Relaxed surfaces of WN (P-6m2)

Miller indices refer to the conventional cell with roughly a = 2.9 Å, c = 2.9 Å. A slab's termination, or an adsorbate's site, needn't be the most stable one. Unless it was free, the lattice is the bulk crystal's, which may come from another functional.

A (0001) slab (14 N and 14 W atoms), relaxed in r2SCAN:
28
Lattice="2.852 0 0 0 4.9398 0 0 0 34.9774" pbc="T T F"
N 1.426 3.49 7.299
W 0 4.338 8.433
W 1.426 1.914 8.47
N 0 1.056 9.889
N 1.426 3.538 9.915
W 1.426 1.881 11.297
W 0 4.357 11.309
N 0 1.065 12.548
N 1.426 3.524 12.546
W 0 1.061 14.607
W 1.426 3.528 14.609
N 1.426 0.238 16.069
N 0 2.707 16.066
W 0 1.059 17.489
W 1.426 3.529 17.489
N 1.426 0.237 18.912
N 0 2.707 18.909
W 0 1.058 20.369
W 1.426 3.531 20.371
N 0 1.054 22.431
N 1.426 3.535 22.429
W 1.426 1.887 23.668
W 0 4.351 23.68
N 0 1.068 25.063
N 1.426 3.526 25.088
W 1.426 1.868 26.544
W 0 4.384 26.507
N 0 1.021 27.679

A (0001) slab (6 N and 6 W atoms), relaxed in RPBE:
12
Lattice="2.8787 0 0 0 4.9861 0 0 0 23.4913" pbc="T T F"
N 1.439 4.098 7.693
W 0 4.97 8.825
W 1.439 2.523 8.888
N 0 1.658 10.336
N 1.439 4.175 10.329
W 0 0.025 11.749
W 1.439 2.518 11.742
N 0 1.682 13.162
N 1.439 4.151 13.155
W 0 0.03 14.603
W 1.439 2.477 14.666
N 0 1.605 15.799

A (0001) slab with H added as an adsorbate (1 H, 24 N and 24 W atoms), relaxed in RPBE with the first 28 atoms held:
49
Lattice="5.7574 4.9861 0 -5.7574 4.9861 0 0 0 23.4913" pbc="T T F"
N -4.318 4.098 6.443
N -1.439 4.098 6.443
N 1.439 4.098 6.443
N 4.318 4.098 6.443
W -1.439 2.523 7.638
W 1.439 2.523 7.638
W -2.879 4.97 7.575
W 0 4.97 7.575
W 2.879 4.97 7.575
W -1.439 7.509 7.638
W 1.439 7.509 7.638
W 0 9.956 7.575
N 0 1.658 9.086
N -4.318 4.175 9.079
N -1.439 4.175 9.079
N 1.439 4.175 9.079
N 4.318 4.175 9.079
N -2.879 6.644 9.086
N 0 6.644 9.086
N 2.879 6.644 9.086
W 0 0.025 10.499
W -1.439 2.518 10.492
W 1.439 2.518 10.492
W -2.879 5.011 10.499
W 0 5.011 10.499
W 2.879 5.011 10.499
W -1.439 7.504 10.492
W 1.439 7.504 10.492
N 0 1.692 11.942
N -4.31 4.136 11.912
N 4.31 4.136 11.912
N -1.442 4.161 11.907
N 1.442 4.162 11.907
N -2.864 6.665 11.905
N 0 6.671 11.909
N 2.864 6.665 11.906
W 0 0.003 13.32
W -2.885 5.016 13.347
W 2.885 5.016 13.347
W -1.451 2.495 13.387
W 1.451 2.495 13.387
W 0 5.01 13.356
W -1.444 7.46 13.414
W 1.444 7.46 13.414
N -2.886 6.595 14.544
N 2.886 6.595 14.544
N 0 1.628 14.628
N 0 6.602 14.55
H 0.001 1.612 15.649

A (0001) slab with H added as an adsorbate (1 H, 24 N and 24 W atoms), relaxed in RPBE with the first 28 atoms held:
49
Lattice="5.7574 4.9861 0 -5.7574 4.9861 0 0 0 23.4913" pbc="T T F"
N -4.318 4.098 6.443
N -1.439 4.098 6.443
N 1.439 4.098 6.443
N 4.318 4.098 6.443
W -1.439 2.523 7.638
W 1.439 2.523 7.638
W -2.879 4.97 7.575
W 0 4.97 7.575
W 2.879 4.97 7.575
W -1.439 7.509 7.638
W 1.439 7.509 7.638
W 0 9.956 7.575
N 0 1.658 9.086
N -4.318 4.175 9.079
N -1.439 4.175 9.079
N 1.439 4.175 9.079
N 4.318 4.175 9.079
N -2.879 6.644 9.086
N 0 6.644 9.086
N 2.879 6.644 9.086
W 0 0.025 10.499
W -1.439 2.518 10.492
W 1.439 2.518 10.492
W -2.879 5.011 10.499
W 0 5.011 10.499
W 2.879 5.011 10.499
W -1.439 7.504 10.492
W 1.439 7.504 10.492
N 0.004 1.684 11.909
N -4.318 4.149 11.916
N 1.439 4.147 11.897
N -1.433 4.15 11.902
N 4.312 4.15 11.902
N -2.883 6.67 11.909
N -0.001 6.665 11.899
N 2.88 6.665 11.899
W 0 5.009 13.349
W 2.879 5.009 13.349
W -0.027 0.027 13.354
W -1.435 2.47 13.404
W 1.439 2.468 13.41
W -2.851 5.013 13.354
W 1.439 7.436 13.417
W -1.443 7.456 13.404
H -4.318 4.264 14.443
N -0.012 1.616 14.544
N -2.867 6.602 14.544
N -0.006 6.569 14.547
N 2.885 6.569 14.547
